Relaxed structures from a DFT study of the reaction GeH4(g) + H* → GeH3* + H2(g) (exchange with a surface group; the molecule's Ge atom gives one of its own H atoms to the leaving group, and takes the surface's) at a surface Si atom on H-covered Si(001)-2×1, with one P atom just under the site

They can include metastable forms and reference structures, such as a clean host or a free molecule. Learned potentials proposed many of the starting structures, and made any amorphous part.

A slab (GeH52PSi111, net moment 1 μB), relaxed in r2SCAN+rVV10 with the first 64 atoms held:
165
Lattice="15.3748 0 0 0 15.3748 0 0 0 27.5" pbc="T T F"
H 1.922 0.789 6
H 5.766 0.789 6
H 9.609 0.789 6
H 13.453 0.789 6
H 1.922 3.055 6
H 5.766 3.055 6
H 9.609 3.055 6
H 13.453 3.055 6
H 1.922 4.633 6
H 5.766 4.633 6
H 9.609 4.633 6
H 13.453 4.633 6
H 1.922 6.899 6
H 5.766 6.899 6
H 9.609 6.899 6
H 13.453 6.899 6
H 1.922 8.476 6
H 5.766 8.476 6
H 9.609 8.476 6
H 13.453 8.476 6
H 1.922 10.742 6
H 5.766 10.742 6
H 9.609 10.742 6
H 13.453 10.742 6
H 1.922 12.32 6
H 5.766 12.32 6
H 9.609 12.32 6
H 13.453 12.32 6
H 1.922 14.586 6
H 5.766 14.586 6
H 9.609 14.586 6
H 13.453 14.586 6
Si 1.922 1.922 6.968
Si 5.766 1.922 6.968
Si 9.609 1.922 6.968
Si 13.453 1.922 6.968
Si 1.922 5.766 6.968
Si 5.766 5.766 6.968
Si 9.609 5.766 6.968
Si 13.453 5.766 6.968
Si 1.922 9.609 6.968
Si 5.766 9.609 6.968
Si 9.609 9.609 6.968
Si 13.453 9.609 6.968
Si 1.922 13.453 6.968
Si 5.766 13.453 6.968
Si 9.609 13.453 6.968
Si 13.453 13.453 6.968
Si 0 1.922 8.327
Si 3.844 1.922 8.327
Si 7.687 1.922 8.327
Si 11.531 1.922 8.327
Si 0 5.766 8.327
Si 3.844 5.766 8.327
Si 7.687 5.766 8.327
Si 11.531 5.766 8.327
Si 0 9.609 8.327
Si 3.844 9.609 8.327
Si 7.687 9.609 8.327
Si 11.531 9.609 8.327
Si 0 13.453 8.327
Si 3.844 13.453 8.327
Si 7.687 13.453 8.327
Si 11.531 13.453 8.327
Si 3.872 -0.001 9.682
Si 7.654 -0.001 9.682
Si 11.562 -0.001 9.683
Si 15.337 0 9.684
Si 3.877 3.846 9.683
Si 7.659 3.842 9.673
Si 11.567 3.846 9.683
Si 15.346 3.844 9.684
Si 3.877 7.685 9.685
Si 7.658 7.69 9.674
Si 11.565 7.685 9.684
Si 15.346 7.687 9.684
Si 3.873 11.532 9.682
Si 7.654 11.532 9.683
Si 11.561 11.531 9.685
Si 15.338 11.531 9.686
Si 1.927 3.841 10.959
Si 9.604 3.819 10.951
Si 1.927 7.689 10.96
Si 9.602 7.713 10.954
Si 1.92 11.531 10.956
Si 9.606 11.542 10.958
Si 1.918 15.373 10.954
Si 9.608 15.364 10.953
Si 13.448 0 11.126
Si 5.779 3.826 11.112
Si 13.456 3.84 11.121
Si 5.779 7.707 11.116
Si 13.455 7.69 11.12
Si 5.763 11.54 11.118
Si 13.448 11.532 11.127
Si 5.762 15.363 11.115
Si 9.648 5.765 12.21
Si 1.918 1.918 12.269
Si 9.606 1.905 12.254
Si 1.955 5.764 12.27
Si 1.92 9.612 12.273
Si 9.601 9.626 12.261
Si 1.918 13.452 12.27
Si 9.607 13.455 12.268
Si 5.755 1.908 12.509
Si 13.446 1.924 12.528
Si 5.782 5.765 12.477
Si 13.469 5.765 12.507
Si 5.755 9.624 12.519
Si 13.445 9.606 12.526
Si 5.766 13.452 12.524
Si 13.444 13.455 12.525
P 7.846 5.763 13.632
Si 7.787 1.908 13.728
Si 11.429 5.765 13.747
Si 7.785 9.624 13.744
Si 0.108 1.922 13.765
Si 3.733 1.914 13.758
Si 11.403 1.916 13.756
Si 0.129 5.763 13.759
Si 3.773 5.764 13.787
Si 0.105 9.608 13.763
Si 3.732 9.616 13.768
Si 11.404 9.614 13.756
Si 0.103 13.454 13.761
Si 3.732 13.452 13.761
Si 7.797 13.457 13.758
Si 11.413 13.456 13.763
Si 8.393 3.864 14.846
Si 8.397 7.66 14.848
Si 10.785 3.849 14.934
Si 10.788 7.681 14.936
Si 0.716 -0.001 14.982
Si 8.402 0.008 14.97
Si 10.801 0.002 14.974
Si 0.731 3.843 14.98
Si 3.142 3.834 14.983
Si 0.726 7.686 14.978
Si 3.134 7.691 14.985
Si 0.708 11.532 14.979
Si 3.115 11.536 14.983
Si 8.413 11.534 14.966
Si 10.809 11.533 14.97
Si 3.124 15.371 14.982
H 7.749 4.094 16.172
H 7.76 7.407 16.173
H 5.793 9.585 16.342
H 0.183 0.001 16.377
H 3.662 0.002 16.375
H 7.85 0.018 16.357
H 11.343 0.013 16.366
H 3.674 3.827 16.378
H 0.203 3.851 16.377
H 11.25 3.876 16.353
H 0.198 7.676 16.374
H 3.654 7.686 16.384
H 11.256 7.652 16.354
H 0.176 11.531 16.374
H 3.636 11.542 16.382
H 11.347 11.523 16.363
H 7.879 11.554 16.359
Ge 6.032 9.743 17.839
H 7.478 9.389 18.153
H 5.758 11.183 18.243
H 5.099 8.808 18.595

A slab (GeH52PSi111, net moment 1 μB), relaxed in r2SCAN+rVV10 with the first 64 atoms held:
165
Lattice="15.3748 0 0 0 15.3748 0 0 0 27.5" pbc="T T F"
H 1.922 0.789 6
H 5.766 0.789 6
H 9.609 0.789 6
H 13.453 0.789 6
H 1.922 3.055 6
H 5.766 3.055 6
H 9.609 3.055 6
H 13.453 3.055 6
H 1.922 4.633 6
H 5.766 4.633 6
H 9.609 4.633 6
H 13.453 4.633 6
H 1.922 6.899 6
H 5.766 6.899 6
H 9.609 6.899 6
H 13.453 6.899 6
H 1.922 8.476 6
H 5.766 8.476 6
H 9.609 8.476 6
H 13.453 8.476 6
H 1.922 10.742 6
H 5.766 10.742 6
H 9.609 10.742 6
H 13.453 10.742 6
H 1.922 12.32 6
H 5.766 12.32 6
H 9.609 12.32 6
H 13.453 12.32 6
H 1.922 14.586 6
H 5.766 14.586 6
H 9.609 14.586 6
H 13.453 14.586 6
Si 1.922 1.922 6.968
Si 5.766 1.922 6.968
Si 9.609 1.922 6.968
Si 13.453 1.922 6.968
Si 1.922 5.766 6.968
Si 5.766 5.766 6.968
Si 9.609 5.766 6.968
Si 13.453 5.766 6.968
Si 1.922 9.609 6.968
Si 5.766 9.609 6.968
Si 9.609 9.609 6.968
Si 13.453 9.609 6.968
Si 1.922 13.453 6.968
Si 5.766 13.453 6.968
Si 9.609 13.453 6.968
Si 13.453 13.453 6.968
Si 0 1.922 8.327
Si 3.844 1.922 8.327
Si 7.687 1.922 8.327
Si 11.531 1.922 8.327
Si 0 5.766 8.327
Si 3.844 5.766 8.327
Si 7.687 5.766 8.327
Si 11.531 5.766 8.327
Si 0 9.609 8.327
Si 3.844 9.609 8.327
Si 7.687 9.609 8.327
Si 11.531 9.609 8.327
Si 0 13.453 8.327
Si 3.844 13.453 8.327
Si 7.687 13.453 8.327
Si 11.531 13.453 8.327
Si 3.871 -0.001 9.681
Si 7.655 -0.001 9.681
Si 11.563 -0.001 9.683
Si 15.337 0 9.685
Si 3.876 3.846 9.682
Si 7.659 3.841 9.672
Si 11.567 3.846 9.683
Si 15.347 3.844 9.684
Si 3.876 7.685 9.684
Si 7.659 7.69 9.673
Si 11.565 7.686 9.685
Si 15.345 7.687 9.684
Si 3.873 11.532 9.682
Si 7.655 11.532 9.683
Si 11.561 11.531 9.685
Si 15.337 11.531 9.686
Si 9.603 3.817 10.949
Si 1.927 3.842 10.96
Si 1.926 7.689 10.96
Si 9.602 7.715 10.954
Si 1.918 11.532 10.955
Si 9.607 11.542 10.958
Si 1.917 15.373 10.955
Si 9.608 15.364 10.953
Si 5.779 3.825 11.111
Si 13.457 3.84 11.121
Si 5.779 7.706 11.113
Si 13.455 7.692 11.123
Si 5.763 11.541 11.115
Si 13.448 11.531 11.13
Si 5.761 15.365 11.113
Si 13.448 15.373 11.128
Si 9.648 5.764 12.206
Si 1.918 1.918 12.27
Si 9.606 1.905 12.253
Si 1.956 5.765 12.271
Si 1.917 9.612 12.27
Si 9.603 9.627 12.263
Si 1.917 13.452 12.271
Si 9.606 13.455 12.267
Si 5.755 1.908 12.508
Si 13.446 1.923 12.529
Si 5.782 5.765 12.475
Si 13.471 5.765 12.507
Si 5.756 9.623 12.512
Si 13.443 9.607 12.533
Si 5.765 13.454 12.52
Si 13.443 13.453 12.53
P 7.846 5.763 13.628
Si 7.786 1.908 13.727
Si 11.428 5.763 13.741
Si 7.784 9.624 13.741
Si 0.108 1.922 13.766
Si 3.733 1.914 13.757
Si 11.402 1.915 13.756
Si 0.132 5.765 13.762
Si 3.775 5.765 13.787
Si 0.108 9.609 13.767
Si 3.733 9.617 13.758
Si 11.4 9.615 13.767
Si 0.104 13.453 13.764
Si 3.733 13.452 13.759
Si 7.795 13.457 13.754
Si 11.409 13.453 13.766
Si 8.392 3.865 14.844
Si 8.395 7.658 14.845
Si 10.784 3.85 14.932
Si 10.787 7.673 14.936
Si 0.718 -0.001 14.982
Si 8.4 0.007 14.968
Si 10.799 0.001 14.974
Si 0.733 3.843 14.98
Si 3.143 3.834 14.983
Si 0.733 7.687 14.981
Si 3.144 7.696 14.984
Si 0.717 11.532 14.983
Si 3.126 11.534 14.981
Si 8.394 11.537 14.97
Si 10.795 11.535 14.98
Si 3.126 15.371 14.981
H 7.748 4.097 16.169
H 7.744 7.407 16.164
H 0.186 0.001 16.378
H 3.664 0.002 16.373
H 7.846 0.016 16.355
H 11.338 0.012 16.366
H 3.676 3.827 16.378
H 0.206 3.851 16.378
H 11.249 3.88 16.351
H 11.262 7.628 16.351
H 0.206 7.678 16.378
H 3.677 7.704 16.378
H 0.186 11.53 16.378
H 3.665 11.53 16.374
H 11.335 11.533 16.373
H 7.83 11.552 16.352
H 9.461 9.517 17.278
H 7.222 9.362 18.331
Ge 8.712 9.164 18.557
H 8.99 7.71 18.907
H 9.189 10.068 19.683

A slab (GeH52PSi111, net moment 1 μB), relaxed in r2SCAN+rVV10 with the first 64 atoms held:
165
Lattice="15.3748 0 0 0 15.3748 0 0 0 27.5" pbc="T T F"
H 1.922 0.789 6
H 5.766 0.789 6
H 9.609 0.789 6
H 13.453 0.789 6
H 1.922 3.055 6
H 5.766 3.055 6
H 9.609 3.055 6
H 13.453 3.055 6
H 1.922 4.633 6
H 5.766 4.633 6
H 9.609 4.633 6
H 13.453 4.633 6
H 1.922 6.899 6
H 5.766 6.899 6
H 9.609 6.899 6
H 13.453 6.899 6
H 1.922 8.476 6
H 5.766 8.476 6
H 9.609 8.476 6
H 13.453 8.476 6
H 1.922 10.742 6
H 5.766 10.742 6
H 9.609 10.742 6
H 13.453 10.742 6
H 1.922 12.32 6
H 5.766 12.32 6
H 9.609 12.32 6
H 13.453 12.32 6
H 1.922 14.586 6
H 5.766 14.586 6
H 9.609 14.586 6
H 13.453 14.586 6
Si 1.922 1.922 6.968
Si 5.766 1.922 6.968
Si 9.609 1.922 6.968
Si 13.453 1.922 6.968
Si 1.922 5.766 6.968
Si 5.766 5.766 6.968
Si 9.609 5.766 6.968
Si 13.453 5.766 6.968
Si 1.922 9.609 6.968
Si 5.766 9.609 6.968
Si 9.609 9.609 6.968
Si 13.453 9.609 6.968
Si 1.922 13.453 6.968
Si 5.766 13.453 6.968
Si 9.609 13.453 6.968
Si 13.453 13.453 6.968
Si 0 1.922 8.327
Si 3.844 1.922 8.327
Si 7.687 1.922 8.327
Si 11.531 1.922 8.327
Si 0 5.766 8.327
Si 3.844 5.766 8.327
Si 7.687 5.766 8.327
Si 11.531 5.766 8.327
Si 0 9.609 8.327
Si 3.844 9.609 8.327
Si 7.687 9.609 8.327
Si 11.531 9.609 8.327
Si 0 13.453 8.327
Si 3.844 13.453 8.327
Si 7.687 13.453 8.327
Si 11.531 13.453 8.327
Si 15.337 0 9.685
Si 3.877 3.846 9.683
Si 7.659 3.842 9.673
Si 11.566 3.847 9.685
Si 15.346 3.845 9.684
Si 3.876 7.684 9.684
Si 7.659 7.689 9.673
Si 11.565 7.684 9.685
Si 15.345 7.686 9.684
Si 3.873 11.533 9.681
Si 7.655 11.533 9.681
Si 11.563 11.532 9.684
Si 15.338 11.531 9.685
Si 3.872 15.373 9.682
Si 7.654 15.373 9.681
Si 11.562 15.373 9.684
Si 1.927 3.842 10.959
Si 9.602 3.822 10.954
Si 1.926 7.689 10.959
Si 9.603 7.709 10.954
Si 1.919 11.532 10.955
Si 9.607 11.546 10.953
Si 1.917 15.373 10.954
Si 9.607 15.361 10.953
Si 5.779 3.827 11.112
Si 13.456 3.841 11.122
Si 5.779 7.703 11.113
Si 13.455 7.69 11.122
Si 5.763 11.542 11.114
Si 13.449 11.533 11.128
Si 5.762 15.363 11.114
Si 13.448 15.373 11.128
Si 9.644 5.765 12.222
Si 1.918 1.918 12.269
Si 9.606 1.904 12.25
Si 1.954 5.765 12.271
Si 1.918 9.612 12.269
Si 9.606 9.628 12.25
Si 1.917 13.453 12.27
Si 9.604 13.453 12.272
Si 5.755 1.907 12.508
Si 13.446 1.923 12.527
Si 5.783 5.764 12.478
Si 13.468 5.766 12.511
Si 5.756 9.623 12.508
Si 13.447 9.608 12.527
Si 5.767 13.452 12.524
Si 13.443 13.453 12.529
P 7.842 5.765 13.647
Si 7.788 1.906 13.724
Si 7.788 9.626 13.724
Si 0.108 1.922 13.765
Si 3.733 1.914 13.757
Si 11.402 1.915 13.752
Si 0.13 5.765 13.763
Si 3.774 5.765 13.786
Si 11.429 5.764 13.757
Si 0.108 9.609 13.766
Si 3.733 9.617 13.757
Si 11.402 9.617 13.751
Si 0.104 13.453 13.763
Si 3.733 13.452 13.759
Si 7.795 13.453 13.764
Si 11.41 13.453 13.768
Si 10.785 3.841 14.94
Si 8.394 3.854 14.85
Si 8.395 7.678 14.851
Si 10.786 7.69 14.935
Si 0.717 -0.001 14.982
Si 8.401 0.008 14.969
Si 10.8 0.003 14.973
Si 0.732 3.843 14.98
Si 3.143 3.834 14.983
Si 0.732 7.688 14.981
Si 3.142 7.696 14.982
Si 0.717 11.532 14.982
Si 3.125 11.534 14.98
Si 8.4 11.523 14.97
Si 10.799 11.528 14.974
Si 3.125 15.371 14.98
H 7.742 4.072 16.174
H 7.745 7.461 16.175
H 11.272 7.68 16.347
H 0.185 0.001 16.377
H 3.663 0.002 16.373
H 7.85 0.025 16.357
H 11.341 0.018 16.365
H 3.676 3.827 16.377
H 11.261 3.85 16.354
H 0.205 3.85 16.377
H 0.205 7.679 16.378
H 3.675 7.704 16.377
H 0.185 11.529 16.377
H 3.664 11.529 16.373
H 7.847 11.508 16.357
H 11.34 11.515 16.365
H 9.405 5.67 17.611
H 11.554 6.08 18.781
Ge 10.05 6.294 18.839
H 9.743 7.784 18.86
H 9.486 5.632 20.088

A slab (GeH50PSi111, net moment 1 μB), relaxed in r2SCAN+rVV10 with the first 64 atoms held:
163
Lattice="15.3748 0 0 0 15.3748 0 0 0 27.5" pbc="T T F"
H 1.922 0.789 6
H 5.766 0.789 6
H 9.609 0.789 6
H 13.453 0.789 6
H 1.922 3.055 6
H 5.766 3.055 6
H 9.609 3.055 6
H 13.453 3.055 6
H 1.922 4.633 6
H 5.766 4.633 6
H 9.609 4.633 6
H 13.453 4.633 6
H 1.922 6.899 6
H 5.766 6.899 6
H 9.609 6.899 6
H 13.453 6.899 6
H 1.922 8.476 6
H 5.766 8.476 6
H 9.609 8.476 6
H 13.453 8.476 6
H 1.922 10.742 6
H 5.766 10.742 6
H 9.609 10.742 6
H 13.453 10.742 6
H 1.922 12.32 6
H 5.766 12.32 6
H 9.609 12.32 6
H 13.453 12.32 6
H 1.922 14.586 6
H 5.766 14.586 6
H 9.609 14.586 6
H 13.453 14.586 6
Si 1.922 1.922 6.968
Si 5.766 1.922 6.968
Si 9.609 1.922 6.968
Si 13.453 1.922 6.968
Si 1.922 5.766 6.968
Si 5.766 5.766 6.968
Si 9.609 5.766 6.968
Si 13.453 5.766 6.968
Si 1.922 9.609 6.968
Si 5.766 9.609 6.968
Si 9.609 9.609 6.968
Si 13.453 9.609 6.968
Si 1.922 13.453 6.968
Si 5.766 13.453 6.968
Si 9.609 13.453 6.968
Si 13.453 13.453 6.968
Si 0 1.922 8.327
Si 3.844 1.922 8.327
Si 7.687 1.922 8.327
Si 11.531 1.922 8.327
Si 0 5.766 8.327
Si 3.844 5.766 8.327
Si 7.687 5.766 8.327
Si 11.531 5.766 8.327
Si 0 9.609 8.327
Si 3.844 9.609 8.327
Si 7.687 9.609 8.327
Si 11.531 9.609 8.327
Si 0 13.453 8.327
Si 3.844 13.453 8.327
Si 7.687 13.453 8.327
Si 11.531 13.453 8.327
Si 15.336 0 9.685
Si 3.877 3.847 9.683
Si 7.659 3.843 9.674
Si 11.566 3.847 9.685
Si 15.347 3.845 9.685
Si 3.876 7.684 9.683
Si 7.658 7.689 9.673
Si 11.567 7.685 9.684
Si 15.346 7.686 9.684
Si 3.872 11.533 9.681
Si 7.654 11.532 9.682
Si 11.562 11.532 9.685
Si 15.337 11.531 9.685
Si 3.87 15.373 9.681
Si 7.654 15.373 9.681
Si 11.563 15.373 9.684
Si 9.604 7.709 10.949
Si 1.917 -0.002 10.955
Si 1.928 3.843 10.96
Si 9.603 3.823 10.954
Si 1.927 7.689 10.96
Si 1.919 11.532 10.955
Si 9.606 11.542 10.956
Si 9.608 15.361 10.953
Si 5.779 3.828 11.112
Si 13.457 3.84 11.122
Si 5.778 7.701 11.112
Si 13.456 7.69 11.123
Si 5.761 11.543 11.113
Si 13.449 11.533 11.128
Si 5.761 15.364 11.112
Si 13.448 15.373 11.13
Si 9.644 5.769 12.221
Si 1.918 1.919 12.269
Si 9.609 1.904 12.25
Si 1.958 5.766 12.273
Si 1.918 9.612 12.27
Si 9.609 9.621 12.253
Si 1.917 13.453 12.27
Si 9.604 13.453 12.271
Si 5.754 1.907 12.505
Si 13.446 1.924 12.531
Si 5.79 5.765 12.482
Si 13.471 5.765 12.511
Si 5.75 9.622 12.504
Si 13.448 9.608 12.528
Si 5.765 13.454 12.522
Si 13.443 13.453 12.531
P 7.847 5.779 13.644
Si 7.787 1.906 13.717
Si 7.783 9.63 13.716
Si 0.109 1.922 13.767
Si 3.734 1.914 13.757
Si 11.401 1.917 13.758
Si 0.133 5.765 13.763
Si 3.778 5.766 13.789
Si 11.431 5.762 13.754
Si 0.109 9.609 13.766
Si 3.732 9.616 13.758
Si 11.404 9.612 13.757
Si 0.104 13.453 13.764
Si 3.733 13.453 13.759
Si 7.792 13.458 13.761
Si 11.409 13.451 13.77
Si 8.384 3.863 14.836
Si 10.776 3.846 14.941
Si 8.378 7.707 14.903
Si 10.785 7.678 14.93
Si 0.718 -0.001 14.982
Si 8.399 0.013 14.968
Si 10.798 0.002 14.975
Si 0.735 3.843 14.981
Si 3.145 3.834 14.983
Si 0.732 7.688 14.98
Si 3.142 7.696 14.985
Si 0.718 11.532 14.982
Si 3.126 11.535 14.981
Si 8.394 11.526 14.962
Si 10.794 11.526 14.974
Si 3.126 15.371 14.98
H 6.853 7.332 15.796
H 7.727 4.062 16.16
H 7.838 11.503 16.348
H 0.186 0.002 16.378
H 3.664 0.001 16.373
H 7.845 0.027 16.355
H 11.337 0.014 16.368
H 3.679 3.826 16.378
H 0.208 3.852 16.379
H 11.239 3.872 16.36
H 0.204 7.679 16.377
H 3.673 7.706 16.381
H 11.22 7.66 16.359
H 0.186 11.528 16.378
H 3.665 11.53 16.374
H 11.329 11.514 16.369
H 8.402 8.607 16.651
H 8.498 6.375 17.063
Ge 7.422 7.505 17.334

A slab (GeH50PSi111, net moment 1 μB), relaxed in r2SCAN+rVV10 with the first 64 atoms held:
163
Lattice="15.3748 0 0 0 15.3748 0 0 0 27.5" pbc="T T F"
H 1.922 0.789 6
H 5.766 0.789 6
H 9.609 0.789 6
H 13.453 0.789 6
H 1.922 3.055 6
H 5.766 3.055 6
H 9.609 3.055 6
H 13.453 3.055 6
H 1.922 4.633 6
H 5.766 4.633 6
H 9.609 4.633 6
H 13.453 4.633 6
H 1.922 6.899 6
H 5.766 6.899 6
H 9.609 6.899 6
H 13.453 6.899 6
H 1.922 8.476 6
H 5.766 8.476 6
H 9.609 8.476 6
H 13.453 8.476 6
H 1.922 10.742 6
H 5.766 10.742 6
H 9.609 10.742 6
H 13.453 10.742 6
H 1.922 12.32 6
H 5.766 12.32 6
H 9.609 12.32 6
H 13.453 12.32 6
H 1.922 14.586 6
H 5.766 14.586 6
H 9.609 14.586 6
H 13.453 14.586 6
Si 1.922 1.922 6.968
Si 5.766 1.922 6.968
Si 9.609 1.922 6.968
Si 13.453 1.922 6.968
Si 1.922 5.766 6.968
Si 5.766 5.766 6.968
Si 9.609 5.766 6.968
Si 13.453 5.766 6.968
Si 1.922 9.609 6.968
Si 5.766 9.609 6.968
Si 9.609 9.609 6.968
Si 13.453 9.609 6.968
Si 1.922 13.453 6.968
Si 5.766 13.453 6.968
Si 9.609 13.453 6.968
Si 13.453 13.453 6.968
Si 0 1.922 8.327
Si 3.844 1.922 8.327
Si 7.687 1.922 8.327
Si 11.531 1.922 8.327
Si 0 5.766 8.327
Si 3.844 5.766 8.327
Si 7.687 5.766 8.327
Si 11.531 5.766 8.327
Si 0 9.609 8.327
Si 3.844 9.609 8.327
Si 7.687 9.609 8.327
Si 11.531 9.609 8.327
Si 0 13.453 8.327
Si 3.844 13.453 8.327
Si 7.687 13.453 8.327
Si 11.531 13.453 8.327
Si 11.562 -0.001 9.684
Si 15.336 0 9.685
Si 3.876 3.846 9.683
Si 7.659 3.842 9.673
Si 11.567 3.846 9.683
Si 15.347 3.845 9.685
Si 3.876 7.684 9.684
Si 7.658 7.689 9.673
Si 11.566 7.685 9.684
Si 15.346 7.686 9.684
Si 3.873 11.533 9.681
Si 7.654 11.533 9.682
Si 11.563 11.533 9.683
Si 15.337 11.531 9.685
Si 3.871 15.373 9.682
Si 7.654 15.373 9.682
Si 1.917 -0.001 10.955
Si 1.928 3.843 10.961
Si 9.604 3.819 10.951
Si 1.927 7.689 10.961
Si 9.603 7.71 10.951
Si 1.919 11.533 10.954
Si 9.607 11.545 10.954
Si 9.607 15.361 10.955
Si 5.779 3.827 11.113
Si 13.455 3.841 11.123
Si 5.778 7.703 11.113
Si 13.455 7.69 11.122
Si 5.762 11.542 11.115
Si 13.448 11.533 11.128
Si 5.762 15.363 11.115
Si 13.448 15.373 11.129
Si 9.647 5.764 12.213
Si 1.919 1.919 12.27
Si 9.607 1.905 12.253
Si 1.957 5.766 12.275
Si 1.917 9.613 12.269
Si 9.607 9.627 12.251
Si 1.917 13.453 12.271
Si 9.603 13.452 12.273
Si 5.755 1.908 12.508
Si 13.447 1.924 12.529
Si 5.782 5.765 12.48
Si 13.467 5.766 12.511
Si 5.755 9.622 12.509
Si 13.444 9.608 12.528
Si 5.766 13.452 12.524
Si 13.443 13.453 12.53
P 7.846 5.763 13.634
Si 7.786 1.904 13.725
Si 7.789 9.619 13.722
Si 0.109 1.923 13.767
Si 3.733 1.915 13.758
Si 11.403 1.915 13.757
Si 0.13 5.765 13.762
Si 3.776 5.768 13.795
Si 11.426 5.766 13.753
Si 0.105 9.611 13.764
Si 3.732 9.617 13.758
Si 11.4 9.615 13.757
Si 7.793 13.45 13.765
Si 0.104 13.453 13.764
Si 3.733 13.453 13.76
Si 11.409 13.452 13.769
Si 8.394 3.858 14.842
Si 10.784 3.847 14.938
Si 8.38 7.668 14.863
Si 10.774 7.686 14.937
Si 0.717 -0.001 14.983
Si 8.4 0.006 14.97
Si 10.799 0.001 14.976
Si 0.733 3.844 14.982
Si 3.144 3.835 14.987
Si 0.726 7.689 14.978
Si 3.135 7.7 14.986
Si 0.716 11.532 14.982
Si 3.124 11.535 14.982
Si 8.396 11.517 14.971
Si 10.796 11.528 14.976
Si 3.125 15.372 14.981
H 7.75 4.082 16.17
H 0.185 0.002 16.378
H 3.663 0.002 16.374
H 7.848 0.022 16.358
H 11.339 0.014 16.368
H 3.676 3.825 16.382
H 0.204 3.852 16.379
H 11.247 3.873 16.357
H 0.199 7.681 16.375
H 3.651 7.717 16.386
H 11.24 7.658 16.356
H 0.184 11.529 16.377
H 3.663 11.529 16.374
H 7.843 11.504 16.357
H 11.336 11.516 16.369
H 6.02 6.495 16.714
Ge 7.287 7.319 16.947
H 6.893 8.658 17.563
H 8.177 6.565 17.931

A slab (GeH50PSi111, net moment 1 μB), relaxed in r2SCAN+rVV10 with the first 64 atoms held:
163
Lattice="15.3748 0 0 0 15.3748 0 0 0 27.5" pbc="T T F"
H 1.922 0.789 6
H 5.766 0.789 6
H 9.609 0.789 6
H 13.453 0.789 6
H 1.922 3.055 6
H 5.766 3.055 6
H 9.609 3.055 6
H 13.453 3.055 6
H 1.922 4.633 6
H 5.766 4.633 6
H 9.609 4.633 6
H 13.453 4.633 6
H 1.922 6.899 6
H 5.766 6.899 6
H 9.609 6.899 6
H 13.453 6.899 6
H 1.922 8.476 6
H 5.766 8.476 6
H 9.609 8.476 6
H 13.453 8.476 6
H 1.922 10.742 6
H 5.766 10.742 6
H 9.609 10.742 6
H 13.453 10.742 6
H 1.922 12.32 6
H 5.766 12.32 6
H 9.609 12.32 6
H 13.453 12.32 6
H 1.922 14.586 6
H 5.766 14.586 6
H 9.609 14.586 6
H 13.453 14.586 6
Si 1.922 1.922 6.968
Si 5.766 1.922 6.968
Si 9.609 1.922 6.968
Si 13.453 1.922 6.968
Si 1.922 5.766 6.968
Si 5.766 5.766 6.968
Si 9.609 5.766 6.968
Si 13.453 5.766 6.968
Si 1.922 9.609 6.968
Si 5.766 9.609 6.968
Si 9.609 9.609 6.968
Si 13.453 9.609 6.968
Si 1.922 13.453 6.968
Si 5.766 13.453 6.968
Si 9.609 13.453 6.968
Si 13.453 13.453 6.968
Si 0 1.922 8.327
Si 3.844 1.922 8.327
Si 7.687 1.922 8.327
Si 11.531 1.922 8.327
Si 0 5.766 8.327
Si 3.844 5.766 8.327
Si 7.687 5.766 8.327
Si 11.531 5.766 8.327
Si 0 9.609 8.327
Si 3.844 9.609 8.327
Si 7.687 9.609 8.327
Si 11.531 9.609 8.327
Si 0 13.453 8.327
Si 3.844 13.453 8.327
Si 7.687 13.453 8.327
Si 11.531 13.453 8.327
Si 11.562 -0.001 9.684
Si 15.336 0 9.685
Si 3.877 3.846 9.683
Si 7.659 3.843 9.674
Si 11.567 3.846 9.684
Si 15.347 3.845 9.685
Si 3.876 7.685 9.684
Si 7.658 7.689 9.674
Si 11.565 7.684 9.685
Si 15.346 7.686 9.684
Si 3.874 11.532 9.681
Si 7.655 11.533 9.682
Si 11.563 11.533 9.683
Si 15.338 11.531 9.685
Si 3.872 15.373 9.682
Si 7.655 15.373 9.682
Si 1.917 -0.001 10.954
Si 1.928 3.843 10.96
Si 9.603 3.821 10.952
Si 1.927 7.689 10.96
Si 9.603 7.709 10.953
Si 1.92 11.533 10.954
Si 9.607 11.544 10.954
Si 9.608 15.361 10.955
Si 13.448 -0.001 11.129
Si 5.779 3.828 11.113
Si 13.456 3.841 11.122
Si 5.778 7.702 11.114
Si 13.455 7.69 11.122
Si 5.763 11.541 11.116
Si 13.449 11.534 11.126
Si 5.762 15.363 11.115
Si 9.644 5.764 12.219
Si 1.919 1.919 12.27
Si 9.608 1.905 12.253
Si 1.957 5.766 12.274
Si 1.918 9.613 12.269
Si 9.607 9.626 12.253
Si 1.918 13.453 12.27
Si 9.604 13.451 12.273
Si 5.755 1.908 12.508
Si 13.446 1.924 12.529
Si 5.782 5.765 12.48
Si 13.468 5.766 12.509
Si 5.756 9.621 12.511
Si 13.446 9.609 12.525
Si 5.767 13.452 12.524
Si 13.443 13.454 12.53
P 7.844 5.763 13.643
Si 7.787 1.904 13.724
Si 7.79 9.619 13.727
Si 0.109 1.923 13.766
Si 3.734 1.915 13.757
Si 11.402 1.917 13.757
Si 0.129 5.765 13.761
Si 3.775 5.769 13.794
Si 11.428 5.765 13.754
Si 0.106 9.611 13.763
Si 3.732 9.618 13.758
Si 11.404 9.617 13.755
Si 7.794 13.449 13.767
Si 0.104 13.454 13.763
Si 3.733 13.453 13.759
Si 11.411 13.453 13.769
Si 8.394 3.855 14.847
Si 10.784 3.846 14.941
Si 8.393 7.669 14.869
Si 10.784 7.688 14.935
Si 0.717 0 14.982
Si 8.4 0.006 14.971
Si 10.8 0.002 14.976
Si 0.732 3.844 14.981
Si 3.143 3.835 14.985
Si 0.725 7.689 14.977
Si 3.134 7.7 14.985
Si 0.716 11.533 14.981
Si 3.124 11.535 14.981
Si 8.399 11.518 14.974
Si 10.799 11.528 14.976
Si 3.126 15.372 14.981
H 7.747 4.072 16.173
H 0.185 0.002 16.377
H 3.663 0.002 16.374
H 7.849 0.022 16.359
H 11.341 0.014 16.368
H 3.675 3.825 16.38
H 0.204 3.852 16.378
H 11.249 3.873 16.359
H 0.198 7.682 16.374
H 3.647 7.717 16.386
H 11.251 7.66 16.354
H 0.183 11.529 16.376
H 3.661 11.531 16.374
H 7.846 11.506 16.36
H 11.34 11.515 16.368
H 6.018 6.667 16.819
Ge 7.386 7.324 16.994
H 7.203 8.661 17.705
H 8.249 6.417 17.869
